Relaxed point defects in ScTiN (Cmmm)

Each is one defect in a periodic cell, named by the atoms that it adds and removes. Nearby atoms may have rearranged, and its site needn't be the most stable one. Unless it was free, the lattice is the bulk crystal's, which may come from another functional.

O in place of one N atom (N15OSc16Ti16), relaxed in r2SCAN:
48
Lattice="0 -6.9195 -6.2725 0 6.9195 -6.2725 7.6561 0 6.2725" pbc="T T T"
Ti 0.016 -1.378 -10.975
Ti 0.015 1.384 -10.975
N 0.006 0.003 -9.404
Sc 2.257 0.003 -9.411
N 3.834 0.003 -7.857
N 0.006 -3.457 -7.839
Ti 0.006 -1.381 -7.839
Ti 0.005 1.387 -7.839
N 0.006 3.462 -7.839
Sc 1.568 -3.458 -6.269
N 3.833 -3.444 -6.273
N 0.004 0.003 -6.273
Sc 2.267 0.003 -6.278
Sc 5.399 0.003 -6.277
Sc 1.568 3.463 -6.269
N 3.833 3.452 -6.272
Ti 3.833 -4.803 -4.703
N 0.005 -3.457 -4.702
Ti 3.833 -2.062 -4.702
N 3.833 0.002 -4.703
Ti 3.833 2.068 -4.703
N 0.006 3.463 -4.702
Ti 3.833 4.81 -4.702
Sc 1.568 -3.458 -3.136
Sc 6.098 -3.458 -3.136
N 3.833 -3.445 -3.132
N 0.003 0.002 -3.131
Sc 2.267 0.003 -3.128
Sc 5.4 0.003 -3.128
Sc 1.568 3.463 -3.136
N 3.833 3.452 -3.133
Sc 6.098 3.464 -3.136
Ti 3.834 -4.84 -1.576
Ti 3.833 -2.074 -1.555
Ti 0.006 -1.381 -1.566
Ti 0.006 1.387 -1.567
Ti 3.834 2.079 -1.555
Ti 3.834 4.845 -1.578
N 3.834 0.003 -1.548
Sc 6.098 -3.455 0.003
N 0.006 0.003 -0.002
Sc 2.257 0.003 0.006
Sc 5.409 0.003 0.006
Sc 6.098 3.461 0.004
Ti 7.651 -1.378 1.57
O 3.833 0.004 1.571
Ti 7.651 1.384 1.57
Sc 5.409 0.002 3.134
